Relaxed point defects in Sr2Ti3O8 (C2/m)

Each is one defect in a periodic cell, named by the atoms that it adds and removes. Nearby atoms may have rearranged, and its site needn't be the most stable one. Unless it was free, the lattice is the bulk crystal's, which may come from another functional.

Sn in place of one O atom (O39SnSr10Ti15, charge -2), loosely relaxed in r2SCAN:
65
Lattice="-7.6231 -3.0688 4.8002 2.3367 -3.0688 9.6205 -5.861 9.2065 -0.0067" pbc="T T T"
O -1.283 1.337 0.52
O -5.46 2.985 1.905
O -5.496 5.993 2.292
Ti -6.832 4.701 2.361
Ti -6.632 7.586 2.429
O -2.215 3.151 2.468
O -8.067 6.035 2.47
O -2.157 -0.003 2.841
Sr -9.996 6.127 3.944
Sr -4.113 3.014 3.963
O -6.325 -1.695 4.086
O -6.308 4.342 4.216
O -0.649 -1.432 4.347
O -6.313 1.698 4.263
Ti -1.981 -0.021 4.739
Ti -7.646 3.119 4.85
O -3.064 4.788 5.209
O -3.256 1.259 5.341
O -8.98 1.79 5.323
O -8.934 4.46 5.334
O -3.189 -1.373 5.392
Sr -5.283 6.013 5.496
Sr -11.201 3.132 5.633
Sr -5.381 -0.068 5.687
O -1.315 0.045 6.665
O -7.155 3.147 6.682
Sn -6.208 -3.089 6.867
O -7.151 6.177 7.027
O -7.283 0.143 7.117
Ti -2.588 -1.633 7.239
Ti -8.622 1.449 7.196
Ti -2.592 1.611 7.19
Ti -2.73 4.499 7.152
Ti -8.435 4.736 7.243
Ti -8.406 -1.444 7.253
O -3.913 3.035 7.296
O -3.731 -3.044 7.559
O -9.743 3.149 7.636
O -3.962 5.985 7.558
O -3.885 -0.035 7.695
Sr 0.023 0.044 8.844
Sr -5.844 3.079 8.775
O -2.19 1.376 9.04
O -8.072 1.793 9.039
O -8.278 -1.638 9.143
O -2.105 -1.286 9.086
O -7.987 4.418 9.061
Ti -3.616 6.136 9.507
Ti -3.54 -0.041 9.583
Ti -9.424 3.095 9.561
Sr -6.429 -3.053 9.887
O -4.877 -1.297 10.13
O -4.828 1.335 10.095
O -10.759 4.387 10.097
O -4.816 4.786 10.148
Sr -7.067 0.127 10.347
Sr -1.128 -3.058 10.395
O -8.957 3.15 11.45
O -9.038 -0.057 11.703
O -3.109 -3.018 11.779
Ti -4.261 -4.461 11.932
Ti -4.394 -1.533 12.054
O -5.63 -3.058 12.167
O -5.716 -0.055 12.46
O -9.738 1.662 13.661

Sn in place of one O atom (O39SnSr10Ti15), relaxed in r2SCAN:
65
Lattice="-7.6231 -3.0688 4.8002 2.3367 -3.0688 9.6205 -5.861 9.2065 -0.0067" pbc="T T T"
O -1.254 1.319 0.529
O -5.389 3.028 1.871
O -5.443 6.108 2.257
Ti -6.741 4.677 2.38
Ti -6.622 7.554 2.412
O -2.08 3.045 2.464
O -7.942 6.114 2.493
O -2.166 0.02 2.794
Sr -4.022 3.115 3.917
Sr -9.892 6.119 3.951
O -6.195 1.741 4.223
O -6.256 4.376 4.22
O -6.221 -1.764 4.273
O -0.575 -1.396 4.278
Ti -1.975 0.08 4.637
Ti -7.616 3.023 4.731
O -8.933 4.332 5.223
O -3.158 -1.264 5.263
O -3.151 1.38 5.322
O -8.884 1.695 5.305
O -3.069 4.803 5.339
Sr -5.299 0.025 5.649
Sr -11.115 3.062 5.592
Sr -5.293 6.016 5.594
O -7.121 -3.132 6.698
O -1.304 0.082 6.651
O -7.187 3.038 6.684
O -7.401 6.138 6.932
Ti -2.544 -1.501 7.107
O -7.191 0.004 7.123
Ti -8.443 4.578 7.11
Ti -8.405 -1.403 7.186
Ti -8.485 1.477 7.208
Ti -2.586 1.614 7.227
Ti -2.575 4.486 7.201
O -3.832 3.1 7.372
Sn -4.919 -3.077 7.593
O -3.897 0.171 7.677
O -9.799 2.875 7.666
O -3.919 6.142 7.687
Sr -5.802 3.069 8.776
Sr 0.023 -0.023 8.892
O -2.214 -1.373 8.984
O -8.144 4.47 8.986
O -8.174 -1.663 9.064
O -2.12 1.314 9.061
O -7.997 1.811 9.062
Ti -3.545 -0.027 9.568
Ti -9.431 3.097 9.589
Ti -3.511 6.093 9.575
Sr -6.541 -3.063 10.134
O -4.806 1.338 10.122
O -4.817 4.786 10.146
O -4.836 -1.342 10.174
O -10.737 4.393 10.205
Sr -7.028 0.117 10.348
Sr -1.148 -3.08 10.355
O -8.933 3.088 11.505
O -3.069 -3.095 11.828
O -8.946 0.03 11.836
Ti -4.24 -1.61 12.02
Ti -4.304 -4.546 12.069
O -5.555 -3.067 12.289
O -5.639 0.004 12.439
O -9.767 1.723 13.848

Sn in place of one O atom (O39SnSr10Ti15, charge +2), loosely relaxed in r2SCAN:
65
Lattice="-7.6231 -3.0688 4.8002 2.3367 -3.0688 9.6205 -5.861 9.2065 -0.0067" pbc="T T T"
O -5.239 3.377 1.885
Ti -1.173 1.56 2.112
O -2.277 3.05 2.267
O -5.404 6.253 2.404
Ti -6.773 7.571 2.425
Ti -6.439 4.676 2.489
O -7.94 6.141 2.744
O -2.247 0.035 2.811
Sr -4.039 3.005 3.985
O -6.215 1.669 4.225
O -6.357 -1.797 4.27
O -0.433 -1.096 4.265
O -6.191 4.359 4.339
Sr -10.06 6.152 4.25
Ti -1.99 -0.082 4.748
Ti -7.501 2.971 4.791
O -8.9 1.667 5.26
O -8.888 4.322 5.32
O -3.152 4.817 5.301
O -3.215 -1.328 5.362
O -3.233 1.261 5.35
Sr -5.31 6.255 5.547
Sr -11.175 2.97 5.628
Sr -5.421 -0.029 5.718
O -7.293 -3.035 6.683
O -1.416 -0.028 6.654
O -7.188 2.82 6.713
O -7.255 6.11 7.027
Ti -8.562 1.427 7.107
Ti -2.628 1.592 7.142
Ti -2.8 4.499 7.145
Ti -8.488 4.693 7.142
O -7.388 -0.19 7.188
O -3.873 -3.136 7.32
Ti -2.61 -1.6 7.27
O -3.91 3.03 7.309
O -9.761 2.953 7.63
O -3.925 6.01 7.628
O -3.958 -0.032 7.733
Sr -0.004 0.001 8.71
Sr -5.812 2.97 8.703
Sr -5.771 -3.008 8.785
O -2.126 -1.315 9.015
O -2.161 1.361 8.965
O -8.009 4.231 8.98
O -8.189 1.468 9.104
Sn -7.837 -0.66 9.469
Ti -9.471 3.06 9.545
Ti -3.538 0.101 9.621
Ti -3.537 5.987 9.604
O 0.896 -1.881 9.934
O -10.668 4.394 10.086
O -4.504 -1.426 10.196
O -4.802 1.389 10.248
O -4.858 4.675 10.18
Sr -1.301 -3.174 10.317
Sr -7.078 1.359 11.385
O -8.943 3.045 11.515
O -9.049 -0.063 11.559
O -3.138 -3.17 11.923
Ti -4.305 -4.585 12.036
Ti -4.497 -1.736 12.012
O -5.65 -3.159 12.095
O -5.531 -0.071 12.498
O -9.815 1.63 13.816

Sn in place of one O atom (O39SnSr10Ti15, charge +4), loosely relaxed in r2SCAN:
65
Lattice="-7.6231 -3.0688 4.8002 2.3367 -3.0688 9.6205 -5.861 9.2065 -0.0067" pbc="T T T"
O -1.458 1.278 0.354
O -5.182 3.483 1.84
Ti -0.921 1.508 2.017
O -5.369 6.326 2.425
Ti -6.778 7.662 2.408
Ti -6.411 4.834 2.46
O -7.915 6.178 2.709
O -2.093 0.054 2.863
O -2.03 2.93 2.868
Sr -4.203 3 3.994
O -6.371 -1.837 4.249
O -6.293 1.672 4.21
Sr -10.071 6.111 4.217
O -0.382 -1.138 4.304
O -6.313 4.362 4.27
Ti -7.618 2.977 4.74
Ti -1.934 -0.25 4.835
O -2.86 1.402 5.194
O -8.943 4.305 5.324
O -3.104 4.76 5.257
O -3.232 -1.365 5.376
O -8.992 1.611 5.355
Sr -5.303 6.203 5.545
Sr -5.365 -0.035 5.581
Sr -11.156 2.97 5.671
O -7.259 -3.005 6.674
O -1.453 -0.108 6.695
O -7.208 2.883 6.693
O -7.308 -0.115 6.918
O -7.265 6.094 7.043
Ti -8.439 1.418 7.103
Ti -2.75 4.443 7.062
Ti -2.724 1.485 7.221
O -3.906 2.983 7.196
Ti -8.511 4.634 7.164
Ti -2.611 -1.704 7.325
O -3.885 -3.161 7.375
O -3.944 5.968 7.617
O -3.966 0.108 7.694
O -9.721 2.968 7.657
Sr -0.004 0.024 8.649
Sr -5.777 3.027 8.663
Sr -5.817 -2.945 8.85
O -2.126 1.393 8.948
O -7.988 4.254 9.012
O -2.192 -1.312 9.056
O -8.056 1.496 9.139
Sn -8.546 -0.537 9.517
Ti -9.43 3.086 9.533
Ti -3.501 5.924 9.467
Ti -3.524 0.124 9.698
O -10.656 4.372 10.083
O -4.61 -1.324 10.221
O -4.862 4.732 10.182
O -4.787 1.442 10.255
Sr -1.283 -3.139 10.386
Sr -6.998 1.344 11.316
O -9.012 -0.02 11.541
O -8.945 3 11.519
O -3.162 -3.166 11.943
Ti -4.294 -4.607 11.998
O -5.681 -3.227 12.034
Ti -4.588 -1.773 12.027
O -5.738 -0.255 12.521
O -9.842 1.583 13.807

Sn in place of one O atom (O39SnSr10Ti15, charge -1, atomic moments summing to 0.6 μB), loosely relaxed in r2SCAN:
65
Lattice="-7.6231 -3.0688 4.8002 2.3367 -3.0688 9.6205 -5.861 9.2065 -0.0067" pbc="T T T"
O -1.333 1.335 0.483
O -5.391 3.009 1.891
O -5.479 6.136 2.259
Ti -6.762 4.689 2.403
Ti -6.677 7.578 2.412
O -2.121 3.064 2.458
O -7.99 6.085 2.525
O -2.267 0.037 2.841
Sr -4.036 3.081 3.934
Sr -9.922 6.136 3.996
O -6.208 1.692 4.218
O -6.222 4.357 4.229
O -6.301 -1.734 4.264
O -0.591 -1.389 4.279
Ti -1.974 0.096 4.685
Ti -7.579 3.014 4.787
O -8.853 4.363 5.243
O -3.111 -1.275 5.309
O -8.901 1.722 5.314
O -3.042 4.779 5.342
O -3.17 1.383 5.355
Sr -11.103 3.112 5.636
Sr -5.257 6.024 5.563
Sr -5.281 -0.009 5.679
O -7.367 -3.11 6.735
O -1.262 0.168 6.651
O -7.12 2.955 6.683
O -7.241 6.136 7.015
O -7.23 -0.038 7.067
Ti -8.352 4.608 7.149
Ti -2.442 -1.532 7.152
Ti -8.457 -1.44 7.164
Ti -8.494 1.437 7.205
Ti -2.596 4.504 7.218
Ti -2.568 1.629 7.252
Sn -4.657 -3.039 7.396
O -3.832 3.108 7.379
O -3.87 0.19 7.705
O -9.754 2.909 7.68
O -3.939 6.124 7.668
Sr 0.052 0.045 8.832
Sr -5.803 3.024 8.781
O -8.187 -1.65 9.05
O -2.124 -1.29 9.022
O -8.023 4.369 9.03
O -2.116 1.373 9.093
O -8 1.729 9.061
Ti -3.506 -0.006 9.585
Ti -9.387 3.079 9.584
Ti -3.592 6.092 9.576
Sr -6.422 -3.066 9.882
O -4.816 -1.318 10.139
O -4.888 4.77 10.122
O -4.803 1.334 10.158
O -10.713 4.361 10.159
Sr -1.17 -3.075 10.346
Sr -7.035 0.078 10.408
O -8.949 3.095 11.538
O -3.099 -3.105 11.813
O -8.94 0.062 11.881
Ti -4.28 -1.602 12.01
Ti -4.317 -4.541 12.051
O -5.603 -3.064 12.157
O -5.625 -0.024 12.458
O -9.813 1.747 13.886

Sn in place of one O atom (O39SnSr10Ti15, charge +1, atomic moments summing to 0.6 μB), loosely relaxed in r2SCAN:
65
Lattice="-7.6231 -3.0688 4.8002 2.3367 -3.0688 9.6205 -5.861 9.2065 -0.0067" pbc="T T T"
O -1.222 1.316 0.559
O -5.398 3.032 1.883
O -5.433 6.102 2.26
Ti -6.703 4.666 2.375
Ti -6.639 7.529 2.42
O -2.075 3.048 2.485
O -7.927 6.105 2.473
O -2.158 0.005 2.794
Sr -4.023 3.107 3.935
Sr -9.873 6.122 3.911
O -6.216 1.744 4.225
O -6.262 4.371 4.217
O -6.222 -1.756 4.266
O -0.573 -1.407 4.278
Ti -1.97 0.06 4.631
Ti -7.636 3.025 4.701
O -8.928 4.344 5.231
O -3.161 -1.277 5.276
O -3.133 1.369 5.333
O -8.869 1.696 5.319
O -3.078 4.802 5.351
Sr -5.302 0.036 5.649
Sr -11.108 3.05 5.582
Sr -5.327 6.011 5.626
O -7.057 -3.139 6.742
O -1.304 0.015 6.67
O -7.208 3.076 6.712
O -7.477 6.144 6.929
Ti -2.553 -1.442 7.122
O -7.187 0.004 7.148
Ti -8.462 4.544 7.119
Ti -8.416 -1.386 7.204
Ti -8.476 1.475 7.224
Ti -2.595 1.641 7.232
Sn -4.996 -3.065 7.388
O -3.825 3.1 7.386
O -3.876 0.166 7.674
O -9.793 2.874 7.665
O -3.934 6.145 7.705
Sr -5.806 3.08 8.802
Sr 0.038 -0.028 8.9
O -2.204 -1.359 8.995
O -8.153 4.465 8.995
O -8.179 -1.679 9.079
O -2.118 1.319 9.051
O -8.007 1.811 9.067
Ti -3.509 6.098 9.549
Ti -3.538 -0.018 9.572
Ti -9.448 3.098 9.579
Sr -6.49 -3.072 10.058
O -4.797 1.336 10.118
O -4.822 -1.339 10.159
O -10.746 4.384 10.196
O -4.789 4.803 10.162
Sr -7.02 0.108 10.342
Sr -1.159 -3.076 10.355
O -8.953 3.099 11.508
O -3.072 -3.091 11.847
O -8.948 0.033 11.833
Ti -4.245 -1.611 12.016
Ti -10.185 1.428 12
Ti -4.293 -4.542 12.063
O -5.558 -3.062 12.275
O -5.651 -0.005 12.441
O -9.754 1.738 13.848

Sn in place of one O atom (O39SnSr10Ti15, charge +3, atomic moments summing to 0.6 μB), loosely relaxed in r2SCAN:
65
Lattice="-7.6231 -3.0688 4.8002 2.3367 -3.0688 9.6205 -5.861 9.2065 -0.0067" pbc="T T T"
O -5.246 3.391 1.865
Ti -1.098 1.533 2.059
O -2.224 3.023 2.359
O -5.405 6.265 2.405
Ti -6.773 7.587 2.434
Ti -6.436 4.698 2.485
O -2.184 0.07 2.832
O -7.939 6.171 2.764
Sr -4.067 2.996 3.968
O -6.235 1.674 4.21
O -6.365 -1.802 4.258
O -0.416 -1.095 4.271
O -6.204 4.36 4.329
Sr -10.084 6.126 4.274
Ti -2.004 -0.154 4.794
Ti -7.514 2.983 4.783
O -3.144 1.271 5.298
O -8.905 1.647 5.272
O -8.903 4.311 5.327
O -3.138 4.8 5.287
O -3.224 -1.355 5.371
Sr -11.17 2.954 5.649
Sr -5.315 6.249 5.55
Sr -5.415 -0.019 5.689
O -7.282 -3.006 6.667
O -1.425 -0.07 6.664
O -7.192 2.846 6.704
O -7.257 6.101 7.047
Ti -8.545 1.407 7.09
Ti -2.785 4.496 7.106
Ti -8.478 4.668 7.148
O -7.357 -0.178 7.156
Ti -2.636 1.57 7.156
O -3.874 -3.154 7.333
Ti -2.623 -1.639 7.308
O -3.888 3.01 7.269
O -9.743 2.928 7.646
O -3.931 5.982 7.63
O -3.952 0.001 7.716
Sr -0.016 0.001 8.7
Sr -5.793 2.999 8.677
Sr -5.785 -3.004 8.785
O -2.165 -1.323 9.044
O -2.158 1.367 8.955
O -8.003 4.228 8.997
O -8.121 1.461 9.13
Sn -7.969 -0.6 9.519
Ti -9.467 3.078 9.544
Ti -3.565 0.114 9.625
Ti -3.513 5.946 9.57
O 0.897 -1.852 9.937
O -10.667 4.388 10.084
O -4.596 -1.374 10.184
O -4.816 1.412 10.247
O -4.857 4.694 10.185
Sr -1.289 -3.171 10.343
Sr -7.055 1.422 11.398
O -9.014 -0.075 11.529
O -8.959 3.03 11.524
O -3.157 -3.153 11.904
Ti -4.312 -4.572 12.034
Ti -4.525 -1.725 12.005
O -5.665 -3.158 12.084
O -5.559 -0.069 12.493
O -9.823 1.609 13.819
